Relaxed point defects in HfTa5C5 (C2/m)

Each is one defect in a periodic cell, named by the atoms that it adds and removes. Nearby atoms may have rearranged, and its site needn't be the most stable one. Unless it was free, the lattice is the bulk crystal's, which may come from another functional.

Yb in place of one Hf atom (C30Hf5Ta30Yb), relaxed in r2SCAN:
66
Lattice="-2.9816 6.7561 -5.9516 -5.9633 0 -11.9032 -9.9573 0 0.0084" pbc="T T T"
C -12.928 4.504 -15.839
Ta -14.926 4.501 -14.869
Ta -7.005 2.25 -13.875
C -16.918 4.505 -13.905
Ta -11.986 4.504 -13.873
Ta -13.904 2.251 -12.865
C -8.908 2.253 -12.899
C -13.886 4.504 -12.893
Ta -8.921 4.504 -12.871
Hf -10.942 2.253 -11.899
C -5.963 2.282 -11.903
C -10.942 4.504 -11.899
Hf -5.963 4.512 -11.903
Ta -12.961 0 -10.93
C -8.034 0 -10.884
C -12.976 2.253 -10.899
Ta -7.98 2.251 -10.933
Ta -12.963 4.504 -10.927
C -7.998 4.504 -10.905
Ta -9.914 0 -9.919
C -4.951 0 -9.861
Ta -14.879 2.25 -9.923
C -9.946 2.252 -9.887
Ta -9.897 4.504 -9.925
C -4.966 4.505 -9.893
Ta -6.967 0 -8.92
Ta -11.944 2.255 -8.917
Ta -6.958 4.501 -8.929
C -8.958 0 -7.958
C -13.936 2.251 -7.953
C -8.956 4.504 -7.959
Ta -4.022 0 -7.922
Ta -9.005 2.252 -7.921
Ta -4.023 4.506 -7.924
Ta -10.917 0 -6.92
C -5.925 0 -6.944
C -10.904 2.252 -6.942
Ta -5.939 2.252 -6.919
Ta -10.923 4.505 -6.914
C -5.926 4.503 -6.948
C -2.982 0 -5.952
Hf -2.982 2.244 -5.952
C -2.982 4.474 -5.952
Hf -7.96 0 -5.947
C -7.96 2.253 -5.947
Hf -7.96 4.503 -5.947
C -9.996 0 -4.951
Ta -5.003 0 -4.974
Ta -9.981 2.252 -4.976
C -5.017 2.252 -4.953
Ta -4.998 4.505 -4.981
C -9.994 4.503 -4.947
Ta -11.898 0 -3.973
Ta -6.916 2.252 -3.974
Ta -11.897 4.506 -3.971
C -6.963 0 -3.937
C -1.984 2.251 -3.941
Ta -8.953 0 -2.975
Ta -3.976 2.255 -2.977
C -10.97 0 -2.034
Ta -6.006 0 -1.976
C -5.974 2.252 -2.007
C -7.887 0 -1.01
Ta -2.959 0 -0.965
C -4.979 0 0.004
Yb 0 0 0

Yb in place of one Ta atom (C30Hf6Ta29Yb), relaxed in r2SCAN:
66
Lattice="-2.9816 6.7561 -5.9516 -5.9633 0 -11.9032 -9.9573 0 0.0084" pbc="T T T"
C -12.932 4.504 -15.846
Ta -14.922 4.503 -14.873
Ta -6.995 2.259 -13.885
C -16.912 4.504 -13.9
Ta -12.042 4.536 -13.853
Ta -13.901 2.245 -12.88
C -8.909 2.268 -12.915
C -13.901 4.497 -12.883
Ta -8.895 4.528 -12.819
C -15.92 2.245 -11.896
Hf -10.946 2.266 -11.91
C -10.943 4.511 -11.898
Hf -5.959 4.49 -11.892
Ta -12.919 0 -10.954
C -8.045 0 -10.992
Ta -8.011 2.228 -10.983
C -12.961 2.259 -10.911
Ta -12.961 4.511 -10.914
C -7.996 4.488 -10.887
C -14.837 0 -9.914
Ta -9.923 0 -9.943
Ta -14.82 2.22 -9.941
C -9.95 2.252 -9.894
Ta -9.91 4.497 -9.917
C -4.965 4.484 -9.889
Yb -6.962 0 -8.925
Ta -11.94 2.253 -8.921
Ta -6.962 4.431 -8.925
C -8.958 4.484 -7.962
C -9.044 0 -7.928
Ta -4 0 -7.908
Ta -9.061 2.22 -7.902
C -13.93 2.252 -7.948
Ta -4.014 4.497 -7.934
C -5.928 4.488 -6.963
Ta -10.962 0 -6.888
C -5.879 0 -6.858
Ta -5.913 2.228 -6.868
C -10.92 2.259 -6.931
Ta -10.919 4.511 -6.928
Hf -7.964 4.49 -5.959
Hf -7.965 0 -5.924
C -2.993 0 -5.92
C -7.961 2.245 -5.946
Hf -2.978 2.266 -5.94
C -12.938 4.511 -5.944
Ta -9.98 2.245 -4.963
C -9.979 4.497 -4.96
Ta -5.029 4.528 -5.031
C -10.005 0 -4.935
Ta -4.973 0 -4.92
C -5.014 2.268 -4.936
Ta -11.901 0 -3.958
Ta -6.928 2.259 -3.965
Ta -11.839 4.536 -3.989
C -6.96 0 -3.929
C -1.984 2.272 -3.937
Ta -8.959 0 -2.969
Ta -3.98 2.325 -2.974
C -10.958 0 -2.01
Ta -6.016 0 -1.981
C -5.976 2.272 -2.01
C -7.912 0 -1.004
Ta -2.987 0 -1.027
Hf -9.953 0 -0.015
C -4.967 0 -0.027

Yb in place of one C atom (C29Hf6Ta30Yb), relaxed in r2SCAN:
66
Lattice="-2.9816 6.7561 -5.9516 -5.9633 0 -11.9032 -9.9573 0 0.0084" pbc="T T T"
C -12.945 4.509 -15.839
Ta -7.948 4.528 -15.843
Ta -14.893 4.403 -14.885
Ta -7.019 2.25 -13.87
Ta -11.971 4.491 -13.865
C -7.008 4.564 -13.893
C -8.94 2.203 -12.88
Ta -13.933 2.264 -12.852
C -13.877 4.484 -12.872
Ta -9.017 4.292 -12.836
Hf -10.983 2.239 -11.89
C -5.989 2.253 -11.892
C -10.962 4.494 -11.888
Hf -5.997 4.522 -11.903
Ta -12.955 0 -11.027
C -8.064 0 -10.941
C -13.008 2.27 -10.912
Ta -7.995 2.26 -10.893
Ta -12.985 4.499 -10.918
C -8.032 4.502 -10.898
Ta -10.007 0 -9.912
C -9.963 2.247 -9.888
Ta -4.966 2.228 -9.891
Ta -9.934 4.497 -9.915
C -4.987 4.501 -9.886
C -4.974 0 -9.803
Ta -7.158 0 -9.082
Ta -11.912 2.353 -8.933
Ta -6.999 4.519 -8.941
Ta -13.096 0 -8.345
C -8.974 0 -7.962
C -4.026 2.192 -7.942
Ta -8.989 2.265 -7.913
C -8.989 4.504 -7.937
Ta -4.038 4.506 -7.918
Yb -5.111 0 -7.287
Ta -10.831 0 -6.88
C -10.895 2.272 -6.921
Ta -6.035 2.464 -6.884
Ta -10.951 4.492 -6.901
C -5.958 4.553 -6.928
C -3.016 0 -5.995
Hf -3.016 2.234 -5.951
Hf -7.968 0 -5.928
C -7.981 2.262 -5.937
Hf -8.001 4.517 -5.939
C -3.008 4.503 -5.941
Ta -10.003 2.257 -4.966
C -10.027 4.486 -4.96
C -9.965 0 -4.918
C -5.051 2.254 -4.946
Ta -5.013 4.496 -4.942
Ta -4.953 0 -4.584
Ta -11.903 0 -3.97
Ta -6.953 2.259 -3.964
C -7.006 0 -3.908
C -2.006 2.255 -3.934
Ta -8.986 0 -2.958
Ta -4.017 2.237 -2.989
C -1.022 0 -2.006
C -6.008 2.252 -1.986
Ta -6.05 0 -1.947
C -7.991 0 -1.019
Ta -2.989 0 -0.963
C -5.008 0 0.005
Hf -0.019 0 -0.009
